Relaxed surfaces of Sc6GeSe5 (C2/m)

Miller indices refer to the conventional cell with roughly a = 6.7 Å, b = 11.6 Å, c = 6.7 Å, beta = 109.4°. A slab's termination, or an adsorbate's site, needn't be the most stable one. Unless it was free, the lattice is the bulk crystal's, which may come from another functional.

A (131) slab with H added as an adsorbate (3 Ge, 1 H, 18 Sc and 15 Se atoms), relaxed in RPBE with the first 24 atoms held:
37
Lattice="8.7844 0 0 3.515 10.5173 0 0 0 20.6664" pbc="T T F"
Ge 7.01 3.494 6.089
Se 1.775 5.246 6.139
Se 5.261 7.023 6.147
Se 8.762 8.764 6.133
Se 3.475 1.731 6.218
Se 3.522 10.496 6.153
Sc 6.177 0.963 6.487
Sc 9.543 2.664 6.479
Sc 4.474 4.335 6.483
Sc 7.881 6.018 6.466
Sc 11.4 7.876 6.515
Sc 6.136 9.634 6.538
Sc 7.018 3.499 9.006
Se 6.145 0.869 9.085
Se 9.653 2.62 9.083
Se 4.376 4.371 9.081
Sc 10.532 5.319 9.082
Se 7.859 6.135 9.056
Sc 5.184 7.03 9.084
Ge 11.41 7.879 9.083
Sc 8.852 8.727 9.083
Se 6.178 9.622 9.111
Sc 3.505 10.438 9.085
Sc 3.504 1.741 9.16
Sc 6.051 0.9 11.682
Sc 0.973 2.582 11.696
Sc 4.364 4.271 11.685
Sc 11.403 7.887 11.656
Sc 6.162 9.73 11.709
Se 7.043 3.473 11.903
Sc 7.889 6.118 11.925
Se 1.768 5.248 11.959
Se 5.235 7.005 11.975
Se 8.778 8.766 11.972
Se 12.264 10.511 12.01
Ge 3.51 1.744 12.063
H 7.891 6.095 13.751

A (131) slab with H added as an adsorbate (3 Ge, 1 H, 18 Sc and 15 Se atoms), relaxed in RPBE with the first 24 atoms held:
37
Lattice="8.7844 0 0 3.515 10.5173 0 0 0 20.6664" pbc="T T F"
Ge 7.01 3.494 6.089
Se 1.775 5.246 6.139
Se 5.261 7.023 6.147
Se 8.762 8.764 6.133
Se 3.475 1.731 6.218
Se 3.522 10.496 6.153
Sc 6.177 0.963 6.487
Sc 9.543 2.664 6.479
Sc 4.474 4.335 6.483
Sc 7.881 6.018 6.466
Sc 11.4 7.876 6.515
Sc 6.136 9.634 6.538
Sc 7.018 3.499 9.006
Se 6.145 0.869 9.085
Se 9.653 2.62 9.083
Se 4.376 4.371 9.081
Sc 10.532 5.319 9.082
Se 7.859 6.135 9.056
Sc 5.184 7.03 9.084
Ge 11.41 7.879 9.083
Sc 8.852 8.727 9.083
Se 6.178 9.622 9.111
Sc 3.505 10.438 9.085
Sc 3.504 1.741 9.16
Sc 7.933 6.149 11.631
Sc 6.163 0.939 11.66
Sc 0.913 2.676 11.661
Sc 4.353 4.316 11.694
Sc 11.421 7.917 11.654
Sc 6.152 9.698 11.716
Se 8.775 0.027 12.038
Se 7.043 3.547 11.962
Se 10.532 5.297 12.031
Se 5.285 7 12.023
Se 8.799 8.771 12.023
Ge 3.526 1.785 12.065
H 3.115 0.522 13.147

A (131) slab with OH added as an adsorbate (3 Ge, 1 H, 1 O, 18 Sc and 15 Se atoms), relaxed in RPBE with the first 24 atoms held:
38
Lattice="8.7844 0 0 3.515 10.5173 0 0 0 20.6664" pbc="T T F"
Ge 7.01 3.494 6.089
Se 1.775 5.246 6.139
Se 5.261 7.023 6.147
Se 8.762 8.764 6.133
Se 3.475 1.731 6.218
Se 3.522 10.496 6.153
Sc 6.177 0.963 6.487
Sc 9.543 2.664 6.479
Sc 4.474 4.335 6.483
Sc 7.881 6.018 6.466
Sc 11.4 7.876 6.515
Sc 6.136 9.634 6.538
Sc 7.018 3.499 9.006
Se 6.145 0.869 9.085
Se 9.653 2.62 9.083
Se 4.376 4.371 9.081
Sc 10.532 5.319 9.082
Se 7.859 6.135 9.056
Sc 5.184 7.03 9.084
Ge 11.41 7.879 9.083
Sc 8.852 8.727 9.083
Se 6.178 9.622 9.111
Sc 3.505 10.438 9.085
Sc 3.504 1.741 9.16
Sc 6.046 0.903 11.681
Sc 0.971 2.575 11.688
Sc 4.368 4.262 11.678
Sc 11.397 7.895 11.65
Sc 6.155 9.733 11.702
Se 7.047 3.483 11.895
Se 1.758 5.251 11.948
Se 5.238 7 11.966
Se 8.77 8.756 11.96
Se 12.257 10.51 12.022
Ge 3.507 1.743 12.072
Sc 7.88 6.116 12.301
O 7.891 6.097 14.156
H 7.839 6.107 15.117

A (131) slab (3 Ge, 18 Sc and 15 Se atoms), relaxed in RPBE with the first 24 atoms held:
36
Lattice="8.7844 0 0 3.515 10.5173 0 0 0 20.6664" pbc="T T F"
Ge 7.01 3.494 6.089
Se 1.775 5.246 6.139
Se 5.261 7.023 6.147
Se 8.762 8.764 6.133
Se 3.475 1.731 6.218
Se 3.522 10.496 6.153
Sc 6.177 0.963 6.487
Sc 9.543 2.664 6.479
Sc 4.474 4.335 6.483
Sc 7.881 6.018 6.466
Sc 11.4 7.876 6.515
Sc 6.136 9.634 6.538
Sc 7.018 3.499 9.006
Se 6.145 0.869 9.085
Se 9.653 2.62 9.083
Se 4.376 4.371 9.081
Sc 10.532 5.319 9.082
Se 7.859 6.135 9.056
Sc 5.184 7.03 9.084
Ge 11.41 7.879 9.083
Sc 8.852 8.727 9.083
Se 6.178 9.622 9.111
Sc 3.505 10.438 9.085
Sc 3.504 1.741 9.16
Sc 7.912 6.121 11.628
Sc 6.06 0.901 11.687
Sc 0.992 2.572 11.689
Sc 4.357 4.276 11.682
Sc 2.643 7.882 11.655
Sc 6.165 9.737 11.704
Se 7.06 3.507 11.949
Se 10.526 5.259 12.015
Se 5.283 6.991 12.038
Se 8.782 8.731 12.02
Se 12.271 10.509 12.029
Ge 3.524 1.743 12.08

A (10-1) slab with H added as an adsorbate (3 Ge, 1 H, 18 Sc and 15 Se atoms), relaxed in RPBE with the first 23 atoms held:
37
Lattice="7.858 0 0 0 11.7776 0 0 0 20.6519" pbc="T T F"
Se 5.883 1.94 6.145
Se 1.972 1.978 6.118
Ge 5.9 5.889 6.093
Se 1.972 9.799 6.118
Se 5.883 9.837 6.145
Se 1.962 5.889 6.221
Sc 0.017 0 6.506
Sc 3.906 0 6.516
Sc 4.006 4.016 6.475
Sc 7.78 3.987 6.481
Sc 4.006 7.761 6.475
Sc 7.78 7.79 6.481
Sc 5.877 5.889 9.009
Ge 0 0 9.076
Se 3.929 0 9.076
Sc 1.912 1.895 9.073
Sc 5.946 1.895 9.079
Se 0 3.93 9.076
Se 3.929 3.883 9.076
Se 0 7.847 9.076
Se 3.929 7.895 9.076
Sc 1.912 9.883 9.073
Sc 5.946 9.883 9.079
Sc 1.973 5.889 9.134
Sc 7.846 0 11.654
Sc 0.068 3.998 11.669
Sc 3.851 4.003 11.685
Sc 0.068 7.78 11.669
Sc 3.851 7.775 11.685
Sc 3.948 0 11.916
Se 5.887 5.889 11.919
Se 1.948 1.97 11.955
Se 5.911 2.005 11.97
Ge 1.964 5.889 12.043
Se 1.948 9.808 11.955
Se 5.911 9.772 11.97
H 3.933 0 13.743

A (10-1) slab with H added as an adsorbate (3 Ge, 1 H, 18 Sc and 15 Se atoms), relaxed in RPBE with the first 23 atoms held:
37
Lattice="7.858 0 0 0 11.7776 0 0 0 20.6519" pbc="T T F"
Se 5.883 1.94 6.145
Se 1.972 1.978 6.118
Ge 5.9 5.889 6.093
Se 1.972 9.799 6.118
Se 5.883 9.837 6.145
Se 1.962 5.889 6.221
Sc 0.017 0 6.506
Sc 3.906 0 6.516
Sc 4.006 4.016 6.475
Sc 7.78 3.987 6.481
Sc 4.006 7.761 6.475
Sc 7.78 7.79 6.481
Sc 5.877 5.889 9.009
Ge 0 0 9.076
Se 3.929 0 9.076
Sc 1.912 1.895 9.073
Sc 5.946 1.895 9.079
Se 0 3.93 9.076
Se 3.929 3.883 9.076
Se 0 7.847 9.076
Se 3.929 7.895 9.076
Sc 1.912 9.883 9.073
Sc 5.946 9.883 9.079
Sc 1.961 5.873 9.206
Sc 0.006 0.012 11.647
Sc 3.957 0.022 11.634
Sc 0.064 7.894 11.65
Sc 0.042 3.952 11.691
Sc 3.955 4.011 11.657
Sc 3.863 7.774 11.696
Se 5.921 5.929 11.935
Se 2.009 1.959 12.009
Se 5.907 1.976 12.048
Se 5.873 9.811 12.035
Se 1.987 9.859 12.02
Ge 1.976 5.906 12.077
H 0.996 4.947 13.145

A (10-1) slab with OH added as an adsorbate (3 Ge, 1 H, 1 O, 18 Sc and 15 Se atoms), relaxed in RPBE with the first 23 atoms held:
38
Lattice="7.858 0 0 0 11.7776 0 0 0 20.6519" pbc="T T F"
Se 5.883 1.94 6.145
Se 1.972 1.978 6.118
Ge 5.9 5.889 6.093
Se 1.972 9.799 6.118
Se 5.883 9.837 6.145
Se 1.962 5.889 6.221
Sc 0.017 0 6.506
Sc 3.906 0 6.516
Sc 4.006 4.016 6.475
Sc 7.78 3.987 6.481
Sc 4.006 7.761 6.475
Sc 7.78 7.79 6.481
Sc 5.877 5.889 9.009
Ge 0 0 9.076
Se 3.929 0 9.076
Sc 1.912 1.895 9.073
Sc 5.946 1.895 9.079
Se 0 3.93 9.076
Se 3.929 3.883 9.076
Se 0 7.847 9.076
Se 3.929 7.895 9.076
Sc 1.912 9.883 9.073
Sc 5.946 9.883 9.079
Sc 1.964 5.889 9.137
Sc 7.845 0 11.643
Sc 0.071 4.014 11.668
Sc 3.851 4.004 11.677
Sc 0.071 7.763 11.668
Sc 3.851 7.773 11.677
Se 1.955 1.963 11.946
Se 5.886 5.889 11.925
Se 1.955 9.815 11.946
Se 5.904 2 11.964
Se 5.904 9.778 11.964
Ge 1.968 5.889 12.057
Sc 3.95 0 12.304
O 3.93 0 14.159
H 3.882 0 15.12

A (10-1) slab (3 Ge, 18 Sc and 15 Se atoms), relaxed in RPBE with the first 23 atoms held:
36
Lattice="7.858 0 0 0 11.7776 0 0 0 20.6519" pbc="T T F"
Se 5.883 1.94 6.145
Se 1.972 1.978 6.118
Ge 5.9 5.889 6.093
Se 1.972 9.799 6.118
Se 5.883 9.837 6.145
Se 1.962 5.889 6.221
Sc 0.017 0 6.506
Sc 3.906 0 6.516
Sc 4.006 4.016 6.475
Sc 7.78 3.987 6.481
Sc 4.006 7.761 6.475
Sc 7.78 7.79 6.481
Sc 5.877 5.889 9.009
Ge 0 0 9.076
Se 3.929 0 9.076
Sc 1.912 1.895 9.073
Sc 5.946 1.895 9.079
Se 0 3.93 9.076
Se 3.929 3.883 9.076
Se 0 7.847 9.076
Se 3.929 7.895 9.076
Sc 1.912 9.883 9.073
Sc 5.946 9.883 9.079
Sc 1.979 5.889 9.142
Sc 3.949 0 11.635
Sc 7.844 0 11.648
Sc 0.074 3.986 11.672
Sc 3.852 4.019 11.678
Sc 0.074 7.792 11.672
Sc 3.852 7.759 11.678
Se 5.896 5.889 11.935
Se 1.976 1.941 12.012
Se 5.885 1.976 12.036
Se 1.976 9.837 12.012
Se 5.885 9.801 12.036
Ge 1.955 5.889 12.058

A (11-1) slab (3 Ge, 18 Sc and 15 Se atoms), relaxed in r2SCAN+rVV10:
36
Lattice="6.6845 0 0 2.2286 7.3915 0 0 0 29.5327" pbc="T T F"
Sc 1.854 3.48 7.738
Se 6.527 2.015 8.081
Se 7.622 5.807 8.092
Sc 4.48 0.688 9.221
Sc 5.585 4.349 9.222
Ge 3.354 3.023 9.745
Se 4.451 6.724 9.805
Sc 1.173 1.72 10.545
Sc 2.261 5.314 10.552
Se 5.626 0.323 11.516
Se 6.706 4.018 11.554
Sc 4.379 2.708 12.173
Sc 5.59 6.377 12.357
Se 2.187 1.357 13.109
Se 3.33 5.039 13.099
Sc 7.766 3.769 14.017
Sc 8.843 7.344 13.983
Se 5.566 2.352 14.766
Ge 6.68 6.048 14.766
Sc 3.365 0.935 15.515
Sc 4.517 4.751 15.55
Se 2.26 3.347 16.424
Se 3.346 7.056 16.433
Sc 7.77 5.719 17.176
Sc 6.753 1.995 17.36
Se 4.426 0.685 17.978
Se 5.506 4.38 18.017
Sc 3.274 2.983 18.987
Sc 4.415 6.781 18.981
Se 2.225 5.371 19.728
Ge 1.093 1.68 19.788
Sc 5.547 0.355 20.311
Sc 6.652 4.015 20.312
Se 5.739 6.288 21.441
Se 4.604 2.688 21.452
Sc 2.593 1.224 21.795
